Relaxed surfaces of TiSc3O6 (Ia-3)

Miller indices refer to the conventional cell with roughly a = 9.8 Å. A slab's termination, or an adsorbate's site, needn't be the most stable one. Unless it was free, the lattice is the bulk crystal's, which may come from another functional.

A (332) slab (120 O, 60 Sc and 20 Ti atoms, net moment 20 μB), relaxed in r2SCAN with the first 80 atoms held:
200
Lattice="13.8105 0 0 0 16.1942 0 0 0 25.919" pbc="T T F"
Ti 0 2.208 10.942
Ti 6.905 2.208 10.942
O 0.306 6.175 11.021
O 10.664 14.345 11.055
Sc 3.213 2.106 11.159
Sc 1.486 15.56 11.245
O 8.76 3.018 11.402
O 5.001 11.182 11.614
Sc 5.179 15.765 11.607
Sc 12.084 15.765 11.607
O 1.548 3.34 11.735
O 6.833 8.256 11.742
O 1.833 11.243 11.722
O 12.212 11.643 11.652
Sc 8.871 15.356 11.679
O 7.14 0.316 11.761
O 12.191 3.218 11.756
Sc 0.24 12.616 11.766
O 3.687 8.669 11.881
O 10.286 0.687 11.991
O 10.43 8.146 11.974
Ti 3.453 12.514 11.983
Ti 10.358 12.514 11.983
O 3.218 0.164 12.084
O 0.072 0.578 12.223
O 5.357 5.493 12.23
O 8.525 5.615 12.209
O 13.576 8.517 12.204
Sc 6.665 12.411 12.2
O 5.072 13.785 12.243
Sc 11.844 9.672 12.286
O 8.503 13.384 12.314
Sc 1.726 9.262 12.358
Sc 8.632 9.262 12.358
O 1.905 13.846 12.351
O 11.956 5.816 12.563
Sc 5.419 9.467 12.72
Sc 3.692 6.727 12.807
O 6.599 2.658 12.944
O 10.051 10.683 12.91
Ti 0 6.625 13.024
Ti 6.905 6.625 13.024
O 3.759 2.567 13.137
O 7.212 10.592 13.103
Sc 10.118 6.523 13.241
Sc 8.392 3.783 13.327
O 1.854 7.434 13.484
Sc 5.179 3.987 13.689
Sc 12.084 3.987 13.689
O 11.906 15.598 13.696
O 5.307 16.06 13.734
Sc 7.145 0.838 13.848
Sc 1.966 3.578 13.761
O 0.235 4.733 13.843
O 5.285 7.634 13.838
O 8.453 7.757 13.817
O 13.739 12.672 13.824
O 8.738 15.66 13.804
O 10.593 13.086 13.963
Ti 3.453 0.736 14.065
Ti 10.358 0.736 14.065
O 3.381 5.103 14.073
O 3.524 12.563 14.056
O 10.123 4.581 14.166
Sc 13.571 0.634 14.282
O 11.978 2.007 14.325
O 6.977 4.994 14.305
O 12.263 9.91 14.313
O 1.62 10.032 14.291
O 6.671 12.934 14.286
O 1.598 1.607 14.396
O 8.81 2.068 14.433
Sc 1.726 13.679 14.44
Sc 8.632 13.679 14.44
Sc 4.939 14.088 14.368
O 5.051 10.232 14.645
Sc 12.324 13.884 14.802
Sc 10.598 11.144 14.889
O 13.504 7.074 15.026
O 3.146 15.1 14.992
O 1.785 2.263 7.438
O 12.203 2.597 7.448
O 4.943 2.343 7.546
O 6.917 15.509 7.618
Sc 0.264 3.509 7.741
O 10.371 15.557 7.879
O 3.624 15.927 7.853
Ti 3.453 3.543 7.971
Ti 10.457 3.591 7.977
O 13.617 15.782 7.971
Sc 6.577 3.566 8.115
O 8.586 4.155 8.069
O 5.016 4.831 8.106
O 8.41 12.929 8.081
O 5.372 12.958 8.082
Sc 1.758 0.395 8.213
Sc 11.846 0.737 8.185
O 1.851 4.769 8.179
Sc 8.607 0.307 8.375
Sc 5.398 0.617 8.478
O 12.039 13.21 8.521
Ti 6.892 13.933 8.622
O 10.05 1.76 8.828
Sc 3.798 14.154 8.797
O 6.693 10.041 8.902
Ti 13.666 14.11 8.902
O 7.19 1.703 8.965
Sc 10.11 13.871 8.984
O 3.714 9.906 9.081
Sc 8.289 11.24 9.303
O 1.822 14.724 9.367
Sc 5.185 11.323 9.457
O 8.736 6.904 9.576
O 5.304 7.347 9.562
Sc 12.093 11.434 9.628
O 0.283 12.003 9.625
O 13.714 3.796 9.687
O 11.835 6.87 9.679
Sc 7.136 8.256 9.725
Sc 2.01 10.926 9.716
O 5.379 14.981 9.713
O 8.404 15.018 9.702
O 10.592 4.279 9.849
Ti 3.652 8.213 9.937
O 3.386 12.448 9.916
O 3.531 3.757 9.974
Ti 10.305 7.936 9.989
O 10.13 11.948 9.995
O 1.613 1.18 10.11
O 6.679 4.131 10.088
Sc 8.628 4.879 10.135
Sc 4.938 5.348 10.073
O 12.022 9.449 10.084
O 12.289 1.048 10.156
Sc 1.757 4.878 10.209
Sc 13.516 8.003 10.227
O 1.496 8.959 10.162
O 6.93 12.434 10.156
O 8.861 9.453 10.295
O 5.046 1.399 10.486
Sc 12.323 5.076 10.608
Sc 10.576 2.308 10.747
O 3.152 6.323 10.781
O 13.491 14.409 10.89
O 10.673 6.926 15.224
Ti 0.046 10.983 15.229
Ti 6.899 10.997 15.235
O 0.293 15.054 15.175
Sc 3.251 10.917 15.418
Sc 1.525 8.243 15.493
O 8.817 11.896 15.603
Sc 5.17 8.369 15.744
Sc 12.072 8.465 15.662
O 4.958 3.854 15.764
Sc 0.302 5.276 15.805
Sc 8.82 8.051 15.804
O 6.867 0.883 15.892
O 12.32 4.302 15.877
O 1.462 12.193 15.914
O 3.695 1.346 16.042
O 1.8 3.827 15.953
O 7.08 9.059 15.993
O 12.156 12.09 16.037
O 10.419 0.815 16.149
Ti 10.137 5.124 16.1
Ti 3.499 5.364 16.063
O 3.293 8.94 16.12
O 10.287 9.426 16.062
Sc 11.794 2.359 16.33
Sc 6.681 5.071 16.317
O 8.439 14.501 16.33
O 13.522 1.27 16.425
Sc 1.736 1.866 16.409
O 1.958 6.389 16.417
O 13.786 9.404 16.355
O 5.429 14.517 16.369
O 5.074 6.384 16.509
Sc 8.614 1.973 16.591
O 8.524 6.078 16.555
Sc 5.515 2.091 16.742
O 11.94 14.752 16.697
O 10.078 3.414 16.931
O 6.653 11.708 17.039
O 7.133 3.287 17.137
Ti 0.193 15.444 17.148
Sc 3.706 15.621 17.062
O 3.732 11.748 17.172
Sc 9.969 15.355 17.292
Sc 8.321 12.78 17.427
Ti 6.851 15.593 17.44
O 1.79 0.148 17.564
Sc 5.195 12.986 17.723
Sc 12.082 13.079 17.741
Sc 2.083 12.863 17.768
O 5.409 0.425 17.999
O 8.444 0.358 17.959
O 0.178 13.772 18.107
O 10.156 13.431 18.199
O 6.942 14.036 18.445
O 3.563 14.081 18.353

A (332) slab (120 O, 60 Sc and 20 Ti atoms, net moment 18 μB), relaxed in r2SCAN with the first 83 atoms held:
200
Lattice="13.8105 0 0 0 16.1942 0 0 0 26.2042" pbc="T T F"
Sc 5.179 3.987 11.012
Sc 12.084 3.987 11.012
O 11.906 15.598 11.019
Sc 1.966 3.578 11.084
O 8.453 7.757 11.14
O 13.739 12.672 11.147
O 8.738 15.66 11.127
O 5.307 16.06 11.057
Sc 7.145 0.838 11.171
O 0.235 4.733 11.166
O 5.285 7.634 11.161
O 10.593 13.086 11.287
Ti 3.453 0.736 11.388
Ti 10.358 0.736 11.388
O 3.381 5.103 11.396
O 3.524 12.563 11.379
O 10.123 4.581 11.489
Sc 13.571 0.634 11.605
O 11.978 2.007 11.648
O 6.977 4.994 11.628
O 12.263 9.91 11.636
O 1.62 10.032 11.614
O 6.671 12.934 11.609
O 1.598 1.607 11.719
Sc 4.939 14.088 11.691
O 8.81 2.068 11.756
Sc 1.726 13.679 11.764
Sc 8.632 13.679 11.764
O 5.051 10.232 11.968
Sc 12.324 13.884 12.125
Sc 10.598 11.144 12.212
O 13.504 7.074 12.349
O 3.146 15.1 12.315
Ti 0 11.042 12.429
Ti 6.905 11.042 12.429
O 10.664 6.984 12.542
O 0.306 15.009 12.508
Sc 3.213 10.939 12.646
Sc 1.486 8.199 12.732
O 8.76 11.851 12.89
O 5.001 3.821 13.101
O 12.212 4.282 13.139
Sc 5.179 8.404 13.094
Sc 12.084 8.404 13.094
O 6.833 0.895 13.229
O 1.833 3.882 13.209
Sc 8.871 7.995 13.166
O 7.14 9.149 13.248
O 12.191 12.051 13.243
O 1.548 12.173 13.222
Sc 0.24 5.255 13.253
O 3.687 1.308 13.369
O 10.43 0.785 13.461
Ti 3.453 5.153 13.47
Ti 10.358 5.153 13.47
O 10.286 9.52 13.478
O 3.218 8.997 13.571
O 13.576 1.156 13.691
Sc 6.665 5.05 13.687
O 5.072 6.424 13.73
O 0.072 9.411 13.71
O 5.357 14.326 13.718
O 8.525 14.449 13.696
Sc 1.726 1.901 13.846
Sc 8.632 1.901 13.846
Sc 11.844 2.311 13.773
O 8.503 6.023 13.801
O 1.905 6.485 13.838
O 11.956 14.649 14.05
Sc 5.419 2.106 14.207
Sc 3.692 15.56 14.294
O 10.051 3.322 14.397
O 6.599 11.491 14.431
Ti 0 15.458 14.511
Ti 6.905 15.458 14.511
O 7.212 3.231 14.59
O 3.759 11.4 14.624
Sc 10.118 15.356 14.728
Sc 8.392 12.616 14.814
O 1.854 0.073 14.972
O 11.906 8.237 15.183
Sc 5.179 12.821 15.176
Sc 12.084 12.821 15.176
O 1.633 1 7.514
O 12.258 1.055 7.596
O 5.138 1.489 8.018
Sc 10.696 2.188 8.264
O 13.598 14.303 8.252
Ti 7.053 1.951 8.352
Ti 13.804 2.077 8.447
Sc 3.119 1.925 8.491
O 10.652 14.197 8.507
Sc 1.411 15.517 8.593
O 8.772 2.881 8.711
Sc 12.124 15.631 8.832
O 1.826 11.225 8.948
O 12.196 11.544 8.906
O 4.927 11.252 9.043
Sc 5.156 15.82 9.039
O 7.164 0.096 9.058
O 1.51 3.114 9.078
O 12.198 3.164 9.086
O 6.889 8.184 9.117
Sc 0.223 12.561 9.124
Sc 8.953 15.26 9.072
O 3.609 8.618 9.296
O 3.198 0.105 9.441
O 10.311 0.583 9.359
O 10.404 8.273 9.362
Ti 3.386 12.287 9.395
Ti 10.572 12.515 9.356
O 13.626 8.491 9.452
O 5.092 13.841 9.5
O 0.097 0.434 9.6
O 5.387 5.579 9.567
O 8.411 5.691 9.551
Sc 6.593 12.399 9.64
O 8.404 13.328 9.575
Sc 1.733 9.249 9.72
Sc 11.871 9.609 9.65
O 1.955 13.769 9.677
Sc 8.629 9.186 9.8
O 12.012 5.952 10.046
Sc 5.382 9.43 9.962
Ti 6.901 6.57 10.108
Sc 3.755 6.789 10.224
O 10.038 10.722 10.241
O 6.616 2.636 10.286
Ti 13.654 6.73 10.401
O 7.191 10.589 10.406
O 3.77 2.521 10.495
Sc 10.133 6.543 10.494
Sc 8.405 3.807 10.552
O 1.84 7.413 10.823
O 5.357 8.646 15.215
Sc 2.007 12.368 15.224
O 5.294 0.275 15.344
O 8.446 0.403 15.322
O 13.785 5.188 15.301
O 0.274 13.567 15.31
O 8.72 8.212 15.376
Sc 7.135 9.678 15.41
O 3.524 5.158 15.527
O 10.592 5.711 15.474
O 3.348 13.939 15.51
Ti 10.357 9.504 15.645
O 10.137 13.407 15.637
Sc 4.892 6.716 15.738
Ti 3.546 9.509 15.666
O 12.297 2.609 15.761
O 1.535 2.655 15.754
O 6.629 5.625 15.825
Sc 8.617 6.24 15.836
Sc 13.573 9.406 15.839
O 11.987 10.868 15.811
O 6.987 13.871 15.794
O 1.624 10.39 15.873
O 8.819 10.923 15.852
Sc 1.744 6.323 15.978
O 5.087 2.899 16.117
Sc 12.439 6.409 16.162
O 3.192 7.711 16.307
Sc 10.598 3.78 16.454
O 0.246 7.579 16.534
O 13.516 15.911 16.514
Ti 7.066 3.533 16.563
Sc 3.114 3.485 16.671
O 10.681 15.792 16.684
Ti 0.013 3.719 16.831
O 8.683 4.432 16.942
Sc 1.499 0.853 16.971
Sc 12.089 1.129 17.088
Sc 5.17 1.047 17.231
Sc 8.879 0.667 17.293
O 4.92 12.811 17.262
O 12.303 13.19 17.34
Sc 0.31 14.082 17.267
O 1.536 4.667 17.384
O 12.312 4.706 17.378
O 1.838 12.674 17.396
O 7.113 1.827 17.495
O 10.32 2.056 17.548
O 7.015 9.682 17.471
Ti 3.524 14.259 17.506
O 3.283 1.674 17.599
O 10.39 9.693 17.566
O 3.653 10.154 17.6
Ti 10.172 13.936 17.589
O 13.795 2.11 17.828
Sc 1.758 10.759 17.831
Sc 11.822 11.167 17.811
Sc 6.698 13.945 17.811
O 13.622 10.288 17.926
Sc 5.5 10.945 17.94
Sc 8.635 10.857 17.88
O 1.954 15.249 17.898
O 8.556 14.947 18.045
O 5.09 15.318 18.008
O 10.106 12.276 18.437
O 7.178 12.161 18.474

A (110) slab (48 O, 24 Sc and 8 Ti atoms, net moment 8 μB), relaxed in r2SCAN with the first 33 atoms held:
80
Lattice="8.4572 0 0 -2.8191 7.9735 0 0 0 27.5305" pbc="T T F"
Sc 4.033 2.713 11.142
Sc -1.605 6.7 11.142
O 6.07 3.135 11.249
O 1.887 2.793 11.271
O -0.432 4.963 11.321
Sc 6.852 1.135 11.382
O 1.887 5.968 12.634
Sc 4.033 6.119 12.629
O -0.641 7.879 12.562
O -0.432 2.158 12.797
Ti 4.229 0 12.869
Ti -1.41 3.987 12.869
O 6.07 5.816 12.941
Sc 1.605 1.855 13.109
O 3.751 2.006 13.103
O 6.279 0.094 13.175
O 6.07 3.01 14.417
Sc -1.214 6.838 14.355
O -0.432 4.839 14.489
O 3.751 5.18 14.467
Sc 7.243 1.274 14.595
Sc 1.605 5.26 14.595
O 1.887 3.2 14.702
O 0.815 7.257 14.723
O 0.815 0.746 14.774
Sc 4.033 3.129 14.835
O 3.634 7.944 16.015
Sc 6.852 4.125 16.082
O -2.178 6.199 16.087
O 3.46 1.681 16.25
Ti 1.41 1.993 16.321
Ti 4.229 5.98 16.321
O -0.641 2.306 16.393
O 0.315 6.774 7.55
O 0.91 1.29 7.63
O 5.226 1.015 7.654
Sc 4.617 2.999 7.708
O 3.568 4.724 7.686
O 6.55 3.282 7.825
Sc 1.649 5.318 7.843
Sc 7.265 1.288 7.861
Sc -1.584 7.227 8.045
O 4.773 7.26 7.986
Sc 4.064 0.168 9.07
O 0.837 4.012 9.069
O 3.488 2.262 9.192
Ti 1.43 2.025 9.341
Ti 4.288 5.966 9.297
O 6.319 5.676 9.35
O 2.225 6.318 9.461
O 2.023 0.057 9.724
O -0.623 1.813 9.717
Sc -1.193 3.874 9.659
Sc 1.625 4.846 10.929
O 4.812 0.705 10.985
O 3.752 4.777 11
O 4.83 7.225 10.962
Sc 1.628 7.832 16.527
O 2.202 5.759 16.578
O 4.821 4.002 16.653
Sc 7.273 0.903 17.825
O 0.936 0.806 17.903
O 2.033 3.264 17.939
O -0.749 4.753 17.866
Sc 4.033 2.704 18.116
Sc -1.584 6.719 18.062
O 4.72 6.791 18.135
O 0.453 7.107 18.143
O 5.228 1.009 18.201
Sc 1.265 5.157 18.452
O 7.539 2.048 19.491
Sc 1.181 2.224 19.485
O 5.001 3.858 19.504
Ti 4.248 0.026 19.592
Ti -1.383 3.964 19.586
O 3.076 1.485 19.846
Sc 4.501 5.737 19.787
O 2.486 6.361 19.816
O -1.974 5.96 19.938
O 0.574 4.068 20.034

A (312) slab (96 O, 48 Sc and 16 Ti atoms, net moment 12 μB), relaxed in r2SCAN with the first 64 atoms held:
160
Lattice="8.4572 0 0 2.8191 21.0959 0 0 0 25.7651" pbc="T T F"
O 2.388 7.732 10.939
O 7.642 2.342 11.012
Sc 1.214 2.899 11.016
O 9.389 12.957 10.982
O 5.207 13.287 11.073
O 3.634 18.386 11.224
O 9.098 9.806 11.257
Sc 9.671 15.016 11.306
O 2.388 4.598 11.416
O 7.525 14.905 11.408
O 10.635 20.626 11.427
Ti 7.048 9.795 11.578
Ti 4.229 20.342 11.578
O 6.57 4.684 11.747
O 3.251 14.991 11.74
O 6.279 20.059 11.728
Sc 4.424 4.573 11.85
O 2.004 1.203 11.931
O 4.997 9.783 11.898
O 8.889 6.302 12.082
Sc 4.424 16.69 12.139
O 6.453 17.248 12.144
O 4.706 6.632 12.174
O 3.251 11.857 12.216
Sc 6.852 6.666 12.321
Sc 4.033 0.921 12.411
Sc 9.671 11.469 12.411
O 7.525 11.613 12.456
Sc 1.214 8.235 12.611
O 4.997 2.742 12.712
O 9.272 18.613 12.67
Ti 7.048 3.014 12.883
Ti 4.229 13.562 12.883
O 0.641 3.285 13.053
O 7.642 8.51 13.095
Sc 7.243 18.888 13.155
O 9.389 15.51 13.309
Sc 1.605 5.107 13.354
Sc 7.243 15.655 13.354
Sc 10.063 20.457 13.444
O 5.207 15.266 13.549
O 2.004 9.876 13.621
Sc 4.033 10.433 13.626
O 3.751 20.491 13.592
O 8.026 20.821 13.683
O 3.634 4.824 13.834
Sc 1.214 1.455 13.916
O 3.46 17.34 13.867
O 7.525 1.344 14.018
O 2.178 7.064 14.037
O 5.207 12.132 14.026
Ti 4.229 6.781 14.188
Ti 9.867 17.329 14.188
O 3.251 1.43 14.35
O 6.279 6.498 14.338
O 9.389 12.218 14.357
O 4.823 8.737 14.541
Sc 7.243 12.107 14.46
O 7.816 17.317 14.508
Sc 4.424 3.129 14.749
O 3.251 13.837 14.692
O 6.453 3.686 14.754
O 7.525 14.166 14.783
O 6.07 19.391 14.826
O 3.749 3.534 7.537
O 7.059 9.114 7.737
Ti 10.483 19.665 7.952
O 3.782 0.537 8.12
Sc 1.803 3.889 8.11
Sc 1.711 0.553 8.205
Sc 7.459 10.879 8.304
O 8.155 0.33 8.352
Sc 4.546 5.348 8.391
O 6.562 5.41 8.403
O 9.448 10.794 8.521
O 6.182 2.277 8.623
O 7.576 15.916 8.588
Sc 9.485 16.375 8.588
Sc 6.848 7.464 8.747
O 2.413 17.921 8.695
Ti 4.379 2.24 8.762
O 2.524 5.646 8.774
O 7.94 12.889 8.812
O 4.791 7.242 8.937
Ti 9.868 12.608 9.062
O 3.353 12.605 9.19
O 2.146 2.282 9.252
O 8.907 7.338 9.269
O 1.987 14.851 9.297
Sc 4.482 18.226 9.295
O 9.003 19.854 9.412
O 6.538 18.245 9.465
Sc 1.583 9.132 9.561
O 4.77 20.254 9.623
O 8.904 4.394 9.654
O 3.461 9.738 9.688
Sc 6.938 20.272 9.689
Sc 6.862 3.952 9.759
Sc 6.877 0.776 9.943
O 4.713 3.966 9.903
Sc 3.959 14.4 9.9
O 6.428 11.044 10.031
O 5.009 16.2 9.985
Ti 6.965 16.553 10.136
Ti 1.404 6.088 10.21
O 4.842 0.979 10.473
Sc 4.367 11.293 10.491
O 9.029 16.89 10.471
O 6.603 8.027 10.726
Sc 4.411 8.137 10.671
Sc 7.246 12.917 10.746
Sc 10.047 18.7 10.79
Sc 9.657 14.172 14.977
Sc 4.041 19.033 15.027
O 10.313 19.148 15.039
Sc 6.886 8.385 15.052
O 0.911 4.955 15.337
O 7.877 10.24 15.29
Sc 4.041 15.777 15.295
Ti 7.078 21.053 15.507
Ti 1.444 10.548 15.675
O 10.432 16.087 15.666
O 3.432 10.962 15.761
O 0.93 1.97 15.88
Sc 7.159 5.309 15.944
Sc 4.524 12.713 15.868
Sc 7.243 2.111 15.985
Sc 1.512 6.865 16.071
O 5.203 1.698 16.186
O 3.735 6.985 16.211
O 8.028 7.214 16.166
Sc 6.916 17.986 16.217
O 1.933 8.903 16.332
O 4.902 17.431 16.313
Sc 4.049 9.017 16.382
O 3.385 3.663 16.482
O 6.478 12.303 16.479
O 5.156 14.558 16.516
Ti 7.078 14.54 16.703
O 7.949 19.628 16.661
O 9.024 14.235 16.934
Ti 1.283 3.832 16.981
O 5.915 9.297 17.002
O 3.664 19.731 16.956
Sc 9.93 19.751 16.971
O 3.099 0.367 17.08
O 7.955 3.699 17.155
Sc 7.33 10.684 17.167
O 9.28 11.166 17.215
Sc 3.948 5.419 17.343
O 7.564 16.354 17.28
O 7.533 0.58 17.353
Sc 1.112 0.699 17.427
O 5.8 5.263 17.355
Sc 9.588 16.128 17.463
Sc 3.809 2.041 17.635
O 1.867 5.476 17.697
Ti 3.688 17.878 17.782
O 10.254 18.015 18.032
O 1.92 2.449 18.278
